Relaxed surfaces of Hf5Si4 (P41212)

Miller indices refer to the conventional cell with roughly a = 7.0 Å, c = 12.8 Å. A slab's termination, or an adsorbate's site, needn't be the most stable one. Unless it was free, the lattice is the bulk crystal's, which may come from another functional.

A (110) slab (60 Hf and 48 Si atoms), relaxed in r2SCAN:
108
Lattice="9.9511 0 0 0 12.8378 0 0 0 28.4396" pbc="T T F"
Si 3.805 4.059 7.376
Si 9.448 4.275 7.376
Si 0.503 8.563 7.376
Si 6.146 8.779 7.376
Hf 4.976 6.419 7.53
Hf 1.697 6.003 7.783
Hf 8.254 6.834 7.783
Hf 6.7 3.734 7.875
Hf 3.251 9.104 7.875
Si 1.727 0.741 8.118
Si 8.224 12.097 8.118
Hf 9.24 1.701 8.38
Hf 0.711 11.137 8.38
Hf 4.219 1.668 8.489
Hf 5.732 11.17 8.489
Si 6.719 0.977 8.871
Si 3.232 11.861 8.871
Hf 1.749 3.208 9.154
Hf 8.202 9.629 9.154
Si 6.685 5.58 9.668
Si 3.266 7.258 9.668
Hf 4.248 4.792 9.995
Hf 9.24 4.822 9.992
Hf 0.711 8.016 9.992
Hf 5.703 8.045 9.995
Si 1.741 5.563 10.558
Si 8.21 7.274 10.558
Hf 4.976 0 10.929
Si 9.643 2.25 10.923
Si 0.308 10.588 10.923
Hf 1.702 0.392 10.985
Si 3.675 2.368 10.961
Hf 6.715 2.79 10.974
Hf 3.236 10.048 10.974
Si 6.276 10.47 10.961
Hf 8.249 12.446 10.985
Hf 1.719 3.61 12.511
Si 8.686 4.026 12.482
Si 4.676 4.146 12.488
Hf 6.69 6.01 12.532
Hf 0 6.419 12.508
Hf 3.261 6.828 12.532
Si 5.275 8.692 12.488
Si 1.265 8.812 12.482
Hf 8.232 9.228 12.511
Si 6.708 0.812 12.935
Si 3.243 12.026 12.935
Hf 4.249 1.622 13.47
Hf 9.213 1.584 13.471
Hf 5.702 11.216 13.47
Hf 0.738 11.254 13.471
Si 1.742 0.952 13.907
Si 8.209 11.886 13.907
Hf 6.708 3.209 14.22
Hf 3.243 9.628 14.22
Si 1.742 5.467 14.533
Si 8.209 7.371 14.533
Hf 4.249 4.797 14.97
Hf 9.213 4.835 14.969
Hf 0.738 8.003 14.969
Hf 5.702 8.041 14.97
Si 6.708 5.607 15.504
Si 3.243 7.231 15.504
Hf 0 0 15.932
Hf 6.69 0.409 15.907
Hf 1.719 2.809 15.928
Hf 8.232 10.029 15.928
Hf 3.261 12.429 15.907
Si 4.676 2.273 15.951
Si 8.686 2.393 15.957
Si 1.265 10.445 15.957
Si 5.275 10.565 15.951
Hf 6.715 3.629 17.466
Si 3.675 4.051 17.479
Si 9.643 4.169 17.516
Hf 1.702 6.027 17.455
Hf 4.976 6.419 17.51
Hf 8.249 6.811 17.455
Si 0.308 8.669 17.516
Si 6.276 8.787 17.479
Hf 3.236 9.209 17.466
Si 1.741 0.855 17.881
Si 8.21 11.982 17.881
Hf 4.248 1.627 18.445
Hf 9.24 1.597 18.448
Hf 0.711 11.241 18.448
Hf 5.703 11.211 18.445
Si 6.685 0.839 18.772
Si 3.266 11.999 18.772
Hf 1.749 3.21 19.286
Hf 8.202 9.627 19.286
Si 6.719 5.442 19.569
Si 3.232 7.396 19.569
Hf 4.219 4.751 19.95
Hf 5.732 8.087 19.95
Hf 9.24 4.718 20.059
Hf 0.711 8.119 20.059
Si 1.727 5.678 20.322
Si 8.224 7.16 20.322
Hf 6.7 2.685 20.565
Hf 3.251 10.153 20.565
Hf 1.697 0.415 20.657
Hf 8.254 12.422 20.657
Hf 4.976 0 20.909
Si 9.448 2.144 21.064
Si 3.805 2.36 21.063
Si 6.146 10.478 21.063
Si 0.503 10.694 21.064

A (110) slab (60 Hf and 48 Si atoms), relaxed in r2SCAN:
108
Lattice="9.9511 0 0 0 12.8378 0 0 0 29.9266" pbc="T T F"
Hf 8.265 9.794 7.671
Si 6.798 5.283 7.967
Si 3.223 7.528 7.957
Hf 9.341 4.755 8.29
Hf 4.272 4.978 8.269
Hf 5.719 7.818 8.291
Hf 0.712 8.084 8.28
Si 8.22 7.257 8.719
Si 1.798 5.685 8.782
Si 3.78 2.401 9.019
Si 0.446 10.716 8.975
Si 9.471 2.162 9.07
Si 6.159 10.421 9.051
Hf 4.966 0.01 9.169
Hf 6.675 2.791 9.372
Hf 3.263 10.03 9.362
Hf 1.727 0.508 9.486
Hf 8.223 12.335 9.5
Hf 1.698 3.612 10.648
Si 8.714 3.999 10.737
Si 4.651 4.162 10.73
Hf 9.948 6.419 10.719
Si 5.321 8.673 10.75
Hf 8.241 9.241 10.732
Hf 6.698 5.999 10.789
Hf 3.285 6.848 10.825
Si 1.245 8.824 10.752
Si 6.65 0.795 11.24
Si 3.277 12.054 11.234
Hf 9.193 1.561 11.716
Hf 4.213 1.687 11.686
Hf 5.712 11.17 11.696
Hf 0.749 11.263 11.706
Si 1.732 0.948 12.219
Si 8.21 11.86 12.209
Hf 6.699 3.203 12.476
Hf 3.249 9.624 12.483
Si 1.741 5.438 12.754
Si 8.218 7.369 12.767
Hf 4.246 4.788 13.223
Hf 9.216 4.83 13.202
Hf 0.745 7.973 13.217
Hf 5.701 8.023 13.232
Si 6.721 5.593 13.741
Si 3.235 7.226 13.744
Hf 6.679 0.402 14.202
Si 4.664 2.255 14.201
Si 8.682 2.387 14.204
Hf 1.729 2.789 14.213
Hf 8.23 10.028 14.205
Si 1.255 10.433 14.202
Si 5.287 10.564 14.206
Hf 3.266 12.408 14.19
Hf 9.948 12.829 14.204
Hf 6.696 3.609 15.721
Si 3.721 4.014 15.725
Si 9.639 4.145 15.721
Hf 1.71 5.989 15.737
Hf 4.979 6.41 15.723
Hf 8.248 6.821 15.725
Si 0.311 8.674 15.725
Si 6.244 8.806 15.722
Hf 3.246 9.208 15.714
Si 1.74 0.807 16.183
Si 8.205 12.012 16.185
Hf 4.231 1.555 16.709
Hf 9.225 1.604 16.694
Hf 0.73 11.207 16.704
Hf 5.71 11.249 16.724
Si 6.709 0.95 17.159
Si 3.234 11.857 17.172
Hf 1.726 3.205 17.444
Hf 8.227 9.622 17.451
Si 6.717 5.441 17.718
Si 3.244 7.367 17.707
Hf 4.226 4.844 18.22
Hf 9.214 4.751 18.23
Hf 5.734 7.98 18.211
Hf 0.762 8.106 18.241
Si 1.699 5.635 18.693
Si 8.277 7.214 18.687
Hf 1.691 0.429 19.102
Hf 8.229 12.418 19.138
Hf 4.979 0 19.208
Si 9.606 2.255 19.177
Si 3.73 2.405 19.175
Hf 6.685 2.822 19.194
Si 6.213 10.418 19.189
Si 0.325 10.581 19.197
Hf 3.277 10.031 19.278
Hf 6.704 5.916 20.426
Hf 3.248 6.927 20.44
Hf 1.713 3.612 20.565
Hf 8.251 9.21 20.554
Hf 0.009 6.429 20.758
Si 8.768 4.002 20.876
Si 5.456 8.581 20.856
Si 1.195 8.82 20.907
Si 4.529 4.297 20.952
Si 3.177 12.104 21.144
Si 6.707 0.839 21.207
Hf 9.207 1.399 21.636
Hf 4.264 1.665 21.646
Hf 5.586 11.174 21.637
Hf 0.703 11.397 21.658
Si 1.753 1.109 21.97
Si 8.129 11.702 21.96
Hf 6.661 3.375 22.255

A (101) slab (40 Hf and 32 Si atoms), relaxed in r2SCAN:
72
Lattice="7.0365 0 0 0 14.6397 0 0 0 27.263" pbc="T T F"
Si 5.848 3.484 7.523
Si 4.385 14.362 7.622
Hf 6.73 1.059 8.079
Si 2.23 6.723 8.139
Hf 3.66 2.17 8.26
Hf 1.079 4.379 8.668
Si 5.756 9.986 8.7
Hf 4.521 5.392 8.886
Hf 6.014 12.723 8.985
Hf 1.249 10.628 9.204
Hf 7 7.697 9.3
Hf 3.554 8.603 9.494
Hf 2.442 13.668 9.614
Si 3.905 11.251 9.756
Si 4.841 0.351 9.901
Si 1.495 1.903 9.904
Hf 5.787 2.865 10.298
Si 3.202 3.685 10.463
Si 6.65 5.393 10.67
Hf 2.31 6.181 10.925
Si 4.935 7.13 11.13
Si 1.474 8.737 11.236
Si 0.375 12.3 11.183
Hf 7.027 0.356 11.413
Hf 5.981 9.938 11.561
Hf 4.756 12.951 11.757
Hf 3.499 1.372 12.061
Hf 1.056 3.64 12.07
Hf 2.532 11.004 12.069
Si 2.074 13.688 12.404
Hf 4.595 4.694 12.676
Hf 0.012 7.031 12.746
Si 6.023 2.383 13.028
Hf 3.538 8.024 13.282
Si 2.117 5.617 13.578
Si 1.041 9.432 13.583
Si 5.635 0 13.685
Si 4.559 10.825 13.68
Hf 0.02 12.232 13.981
Si 2.505 3.234 14.235
Hf 3.53 13.226 14.517
Hf 1.076 0.923 14.587
Si 5.592 6.568 14.859
Hf 4.574 1.977 15.193
Hf 7.017 4.245 15.202
Hf 6.05 9.253 15.194
Hf 1.238 7.306 15.506
Hf 2.463 10.319 15.702
Hf 3.509 5.261 15.85
Si 4.992 11.52 16.027
Si 3.893 7.957 16.08
Si 1.416 13.127 16.133
Hf 5.828 14.076 16.338
Si 3.132 0.224 16.593
Si 6.721 1.932 16.8
Hf 2.269 2.752 16.965
Si 5.013 3.714 17.359
Si 1.323 5.267 17.362
Si 0.387 9.006 17.507
Hf 5.96 6.589 17.649
Hf 0.036 11.653 17.769
Hf 3.482 12.559 17.963
Hf 4.767 9.629 18.059
Hf 2.495 7.533 18.278
Hf 1.003 0.225 18.377
Hf 4.597 1.238 18.595
Si 2.237 10.271 18.563
Hf 0.142 3.447 19.003
Si 5.748 13.533 19.124
Hf 3.211 4.558 19.184
Si 0.867 5.894 19.641
Si 2.33 2.133 19.74

A (100) slab (40 Hf and 32 Si atoms), relaxed in r2SCAN:
72
Lattice="7.0365 0 0 0 12.8378 0 0 0 29.7542" pbc="T T F"
Si 5.946 5.597 7.468
Hf 4.513 7.84 7.849
Hf 1.177 6.91 8.14
Hf 3.681 4.858 8.749
Si 4.821 10.491 8.847
Hf 2.32 9.653 8.982
Hf 6.817 3.672 9.167
Si 6.654 8.894 9.172
Si 4.345 2.341 9.364
Si 1.187 0.947 9.892
Si 3.205 7.264 9.996
Hf 5.809 6.438 10.181
Hf 7.032 11.386 10.17
Si 1.51 5.397 10.35
Hf 3.589 12.367 10.388
Si 4.863 4.04 11.055
Hf 6.011 1.592 11.311
Hf 1.03 7.986 11.33
Hf 2.425 2.812 11.409
Hf 4.602 9.182 11.395
Si 2.08 10.427 11.626
Si 5.616 11.86 12.312
Hf 7.021 4.838 12.398
Hf 3.512 6.009 12.473
Hf 1.231 12.83 12.577
Si 3.884 0.808 12.785
Si 6.03 7.36 12.825
Si 2.483 8.664 13.426
Si 0.33 2.391 13.482
Hf 4.737 3.21 13.674
Hf 0.004 10.044 13.777
Hf 3.511 11.182 13.786
Si 2.059 4.165 13.901
Si 5.637 5.6 14.569
Hf 5.953 0.4 14.849
Hf 2.479 1.629 14.873
Hf 1.083 6.819 14.905
Hf 4.557 8.047 14.881
Si 1.399 12.018 15.185
Si 4.977 10.584 15.853
Hf 7.032 3.625 15.978
Hf 3.525 4.763 15.968
Hf 2.3 9.629 16.08
Si 4.553 2.245 16.328
Si 6.706 8.81 16.272
Si 1.006 0.941 16.929
Si 3.152 7.226 16.969
Hf 5.806 6.411 17.177
Hf 3.525 12.428 17.282
Si 1.42 5.441 17.442
Hf 0.016 11.257 17.356
Si 4.956 4.008 18.129
Hf 4.611 9.231 18.345
Hf 6.006 1.568 18.424
Hf 2.434 2.763 18.359
Hf 1.025 8.011 18.443
Si 2.173 10.459 18.699
Hf 3.448 5.948 19.367
Si 5.526 11.816 19.404
Hf 1.228 0.02 19.574
Hf 0.004 4.967 19.585
Si 3.832 0.846 19.758
Si 5.849 7.366 19.862
Si 2.692 8.76 20.39
Si 0.383 2.475 20.582
Hf 0.219 10.091 20.587
Hf 4.717 3.234 20.773
Si 2.216 4.072 20.907
Hf 3.356 11.277 21.005
Hf 5.86 0.491 21.614
Hf 2.523 1.421 21.905
Si 1.091 12.016 22.286

A (001) slab (20 Hf and 16 Si atoms), relaxed in r2SCAN with the first 13 atoms held:
36
Lattice="7.0365 0 0 0 7.0365 0 0 0 27.4077" pbc="T T F"
Si 5.641 3.178 11.521
Si 1.437 6.007 11.645
Hf 7.031 1.032 12.295
Hf 3.523 4.551 12.334
Si 2.081 2.488 12.983
Si 4.914 6.696 13.108
Hf 0.014 4.591 13.489
Hf 4.746 2.29 13.919
Hf 2.446 7.022 14.349
Si 0.341 2.123 14.73
Si 4.548 4.955 14.855
Hf 6.004 0.005 15.543
Hf 2.486 3.513 15.504
Hf 2.195 4.636 7.572
Si 6.687 5.125 8.11
Hf 4.458 6.955 8.241
Si 2.675 2.063 8.393
Hf 4.696 3.623 9.013
Hf 1.122 0.106 9.128
Si 5.99 1.426 9.836
Si 3.096 5.523 9.91
Hf 1.088 3.523 10.196
Hf 5.812 5.813 10.705
Hf 3.514 1.037 11.168
Si 1.043 5.623 16.237
Si 3.835 1.397 16.343
Hf 6.002 3.519 16.635
Hf 1.209 1.25 17.131
Hf 3.476 5.987 17.754
Si 1.462 3.943 17.935
Si 5.565 1.014 17.997
Hf 3.456 2.463 18.81
Hf 0.017 6.02 18.767
Si 5.11 4.394 19.343
Hf 7.022 2.507 19.578
Si 1.911 0.543 19.771

A (111) slab (60 Hf and 48 Si atoms), relaxed in r2SCAN with the first 36 atoms held:
108
Lattice="9.9511 0 0 4.9755 13.7683 0 0 0 28.4454" pbc="T T F"
Si 1.744 1.413 12.139
Hf 4.249 0.61 12.306
Hf 9.217 0.648 12.313
Si 9.663 11.662 12.338
Si 13.667 11.779 12.38
Hf 6.715 12.142 12.497
Si 8.207 3.158 12.816
Si 6.717 1.177 13.091
Si 3.234 8.073 13.061
Hf 5.702 7.125 13.258
Hf 10.685 7.158 13.279
Hf 3.239 5.382 13.369
Hf 5.702 3.638 13.48
Hf 10.685 3.605 13.459
Si 6.717 9.586 13.647
Si 3.234 2.69 13.677
Si 8.207 7.606 13.922
Hf 11.69 12.389 14.241
Hf 9.217 10.115 14.425
Hf 4.249 10.154 14.432
Si 8.691 12.753 14.358
Si 4.688 12.87 14.4
Si 11.695 9.351 14.599
Hf 1.72 0.819 15.071
Hf 8.212 5.161 15.128
Hf 4.976 1.219 15.229
Si 11.211 5.509 15.286
Si 5.263 5.624 15.334
Hf 8.231 1.621 15.382
Hf 6.712 11.367 15.689
Si 10.239 3.341 16.044
Hf 3.256 7.345 15.995
Si 6.235 3.457 16.091
Hf 9.951 7.747 16.148
Hf 3.236 3.804 16.249
Hf 6.695 8.147 16.306
Si 6.788 2.982 7.621
Si 3.944 0.007 7.728
Hf 9.349 2.414 7.714
Si 14.497 13.59 7.723
Hf 4.262 2.608 7.766
Hf 6.705 0.21 8.107
Si 3.223 5.084 8.399
Si 1.8 3.078 8.513
Si 8.143 9.817 8.541
Hf 5.668 8.824 8.645
Hf 10.607 8.958 8.609
Hf 5.746 5.327 8.773
Hf 10.636 5.506 8.842
Hf 8.187 7.182 8.756
Si 8.21 4.451 9.048
Si 11.685 11.326 9.081
Si 13.148 9.432 9.358
Hf 1.748 0.475 9.47
Hf 9.247 11.968 9.67
Si 8.717 0.846 9.758
Si 4.642 0.967 9.796
Hf 14.168 11.959 9.77
Si 6.714 11.124 9.944
Hf 6.683 2.627 10.503
Hf 3.241 6.969 10.499
Hf 9.968 3.05 10.596
Si 6.239 7.277 10.633
Si 10.242 7.458 10.692
Hf 3.29 3.401 10.822
Hf 11.679 13.175 11.065
Si 5.301 5.136 11.401
Si 11.213 5.272 11.447
Hf 8.216 9.136 11.382
Hf 4.99 9.539 11.493
Hf 8.221 5.608 11.608
Hf 11.643 9.934 11.689
Si 11.686 13.37 16.739
Si 4.658 9.837 16.978
Hf 14.19 12.506 16.952
Hf 9.21 12.589 17.006
Si 8.707 9.963 17.066
Hf 11.661 10.368 17.171
Si 3.242 1.376 17.42
Si 8.194 6.29 17.655
Si 6.68 13.158 17.741
Hf 10.656 5.306 17.914
Hf 8.209 3.578 17.985
Hf 5.714 5.352 17.957
Hf 5.714 1.812 18.112
Hf 0.76 1.879 18.142
Si 8.276 0.865 18.197
Si 11.682 7.837 18.248
Si 3.23 5.78 18.52
Hf 6.676 10.61 18.784
Hf 4.213 8.25 19.008
Hf 9.276 8.26 19.159
Si 13.708 10.919 19.19
Si 9.543 11.055 19.353
Hf 11.666 12.822 19.433
Si 6.68 7.607 19.499
Hf 3.261 3.303 19.64
Hf 3.303 0.037 19.822
Hf 4.968 13.188 19.922
Si 6.158 3.692 20.118
Si 10.357 3.791 20.173
Hf 8.246 5.466 20.248
Hf 11.709 9.613 20.332
Hf 8.261 1.94 20.563
Hf 11.57 6.388 20.57
Si 5.515 1.325 20.742
Si 1.229 1.579 20.827
Hf 4.745 5.949 20.776

A (102) slab (60 Hf and 48 Si atoms), relaxed in r2SCAN:
108
Lattice="7.0365 0 0 0 19.0488 0 0 0 30.0364" pbc="T T F"
Hf 6.909 4.912 7.908
Si 5.704 7.242 7.941
Si 6.604 2.269 8.189
Si 4.396 11.74 8.341
Hf 3.531 5.7 8.434
Hf 2.312 2.908 8.635
Hf 1.218 7.659 8.668
Hf 0.97 0.292 9.085
Hf 6.005 9.76 9.106
Si 4.914 3.662 9.249
Hf 6.764 12.829 9.202
Si 3.88 8.14 9.368
Si 5.816 15.295 9.393
Si 6.18 17.698 9.647
Hf 3.628 13.833 9.729
Si 1.479 5.184 9.953
Hf 2.418 10.477 9.998
Hf 4.73 0.95 10.127
Hf 5.971 6.284 10.654
Si 4.835 11.612 10.701
Hf 0.008 3.116 10.771
Hf 1.061 15.889 10.783
Si 2.469 18.247 10.993
Si 2.15 1.611 11.078
Si 0.357 8.641 11.053
Si 1.477 13.111 11.213
Hf 4.53 16.686 11.36
Hf 2.517 7.123 11.46
Hf 3.555 3.935 11.604
Hf 4.745 9.093 11.804
Hf 5.793 13.881 11.852
Hf 7.027 11.137 12.126
Si 3.188 14.581 12.29
Hf 7.03 18.865 12.267
Si 1.044 5.133 12.377
Si 2.069 9.577 12.638
Si 5.594 2.074 12.659
Si 4.55 6.519 12.947
Si 6.66 16.166 13.027
Hf 3.511 0.546 13.132
Hf 3.482 11.899 13.066
Hf 1.234 2.546 13.477
Hf 2.283 16.845 13.475
Hf 0.019 7.714 13.693
Hf 6.011 4.521 13.824
Hf 1.045 14.049 13.806
Si 4.945 17.621 14.007
Si 3.859 2.982 14.193
Si 5.637 10.075 14.18
Si 6.009 12.541 14.301
Hf 3.514 8.515 14.514
Si 1.395 0.062 14.649
Hf 2.443 5.346 14.687
Hf 4.58 14.839 14.7
Hf 5.961 1.125 15.35
Hf 1.062 10.68 15.336
Si 4.913 6.409 15.387
Hf 7.032 17.004 15.522
Si 2.491 12.979 15.736
Si 0.341 3.489 15.844
Si 2.119 15.445 15.856
Si 1.427 7.898 16.029
Hf 2.492 1.95 16.213
Hf 4.563 11.471 16.231
Hf 3.537 17.806 16.343
Hf 4.753 3.925 16.559
Hf 5.801 8.675 16.561
Hf 7.029 5.925 16.905
Si 3.142 9.354 17.01
Hf 7 13.621 16.971
Si 1.032 19.001 17.09
Si 2.076 4.397 17.378
Si 5.587 15.943 17.399
Si 4.562 1.338 17.66
Si 6.706 10.938 17.747
Hf 3.512 6.654 17.769
Hf 3.509 14.383 17.91
Hf 2.275 11.639 18.185
Hf 1.227 16.427 18.232
Hf 0.037 2.536 18.433
Hf 6.035 18.397 18.576
Hf 1.012 8.834 18.677
Si 4.995 12.409 18.824
Si 5.668 4.86 18.959
Si 5.987 7.273 19.043
Si 3.875 16.879 18.983
Hf 3.526 3.355 19.266
Hf 4.579 9.631 19.254
Si 1.317 13.908 19.336
Hf 2.453 0.187 19.382
Hf 1.212 5.521 19.91
Hf 5.937 15.043 20.039
Si 4.997 1.287 20.083
Hf 0.11 11.687 20.307
Si 2.662 7.822 20.389
Si 2.298 10.224 20.644
Si 0.361 17.379 20.669
Si 1.396 2.809 20.787
Hf 3.245 12.691 20.834
Hf 2.487 15.76 20.93
Hf 4.488 6.179 20.951
Hf 5.83 3.563 21.402
Hf 4.736 17.861 21.368
Hf 0.012 0.771 21.602
Si 0.877 13.78 21.696
Si 3.085 4.202 21.848
Hf 3.391 1.559 22.128
Si 2.186 18.277 22.096

A (112) slab (60 Hf and 48 Si atoms), relaxed in r2SCAN with the first 41 atoms held:
108
Lattice="9.9511 0 0 0 16.2429 0 0 0 26.5857" pbc="T T F"
Si 8.209 7.229 11.101
Hf 0 0.041 11.221
Si 4.688 10.875 11.432
Hf 3.256 0.382 11.482
Si 8.691 10.975 11.507
Hf 1.739 11.29 11.723
Si 3.231 6.535 11.793
Si 1.742 8.511 12.095
Hf 3.236 3.848 12.25
Hf 4.249 13.487 12.178
Hf 9.217 13.522 12.196
Si 1.744 14.304 12.247
Si 6.235 4.136 12.501
Si 5.263 1.843 12.608
Si 0.288 4.233 12.579
Si 1.26 1.939 12.686
Hf 8.212 2.227 12.937
Si 6.72 8.014 12.939
Hf 4.242 8.796 12.991
Hf 9.225 8.831 13.008
Si 6.717 13.807 13.092
Si 8.207 15.783 13.394
Hf 6.715 11.028 13.464
Hf 8.231 5.693 13.705
Si 3.716 11.343 13.68
Si 9.663 11.443 13.754
Hf 4.976 6.034 13.966
Si 3.234 15.089 14.086
Hf 0.734 16.028 14.139
Hf 1.72 6.373 14.232
Hf 5.702 16.054 14.168
Hf 3.239 1.514 14.56
Hf 1.737 9.635 14.56
Hf 1.72 12.897 14.888
Hf 0.734 3.242 14.981
Hf 5.702 3.216 14.951
Si 3.234 4.181 15.033
Hf 4.976 13.236 15.153
Si 9.663 7.827 15.365
Si 3.716 7.927 15.439
Hf 8.231 13.577 15.415
Si 9.494 14.055 7.545
Si 3.93 14.15 7.617
Hf 8.113 3.375 7.992
Si 8.148 9.523 7.972
Hf 6.707 14.196 8.008
Si 6.659 11.36 8.159
Hf 9.317 0.305 8.281
Si 6.784 0.945 8.303
Hf 4.242 0.385 8.363
Si 0.236 5.005 8.548
Hf 8.166 6.929 8.505
Si 1.253 7.177 8.519
Si 6.14 5.105 8.591
Si 5.359 7.445 8.625
Si 1.786 10.987 9.014
Hf 4.243 11.887 9.008
Hf 9.185 11.854 8.985
Si 1.773 0.626 9.208
Hf 3.224 5.314 9.238
Hf 1.745 14.102 9.407
Si 3.177 2.604 9.598
Hf 3.247 8.605 9.837
Si 8.713 14.399 9.788
Hf 0.033 9.087 9.925
Si 4.665 14.5 9.852
Hf 0.673 2.922 10.146
Hf 5.682 2.869 10.07
Si 8.183 1.846 10.218
Hf 6.657 9.399 10.32
Hf 8.178 4.557 10.643
Hf 6.699 12.665 10.64
Hf 0.727 6.253 11.013
Hf 5.684 6.286 11.028
Hf 6.685 15.911 10.994
Si 8.219 3.48 15.694
Hf 6.738 8.213 15.668
Si 6.754 5.472 16.038
Hf 9.179 10.435 16.133
Si 6.703 11.322 16.133
Hf 8.213 0.798 16.16
Hf 4.229 10.419 16.267
Si 1.184 1.116 16.441
Si 5.29 1.158 16.495
Si 0.269 15.056 16.578
Si 6.233 15.137 16.638
Hf 9.254 5.716 16.835
Hf 3.224 15.449 16.782
Hf 4.35 5.63 16.969
Si 1.779 4.965 17.113
Si 1.699 10.77 17.128
Hf 1.708 8.02 17.258
Si 3.221 12.748 17.254
Hf 3.234 2.55 17.469
Si 4.688 8.184 17.815
Si 8.835 8.187 17.799
Hf 6.604 3.295 17.887
Hf 9.863 3.021 17.957
Hf 5.72 13.031 18.086
Hf 0.742 13.075 18.173
Hf 6.746 9.808 18.327
Si 8.224 12.061 18.295
Hf 6.777 6.607 18.498
Hf 8.194 14.796 18.463
Hf 0.671 0.258 18.849
Hf 5.666 0.228 18.895
Si 8.109 1.262 18.983
Hf 9.924 10.208 19.066
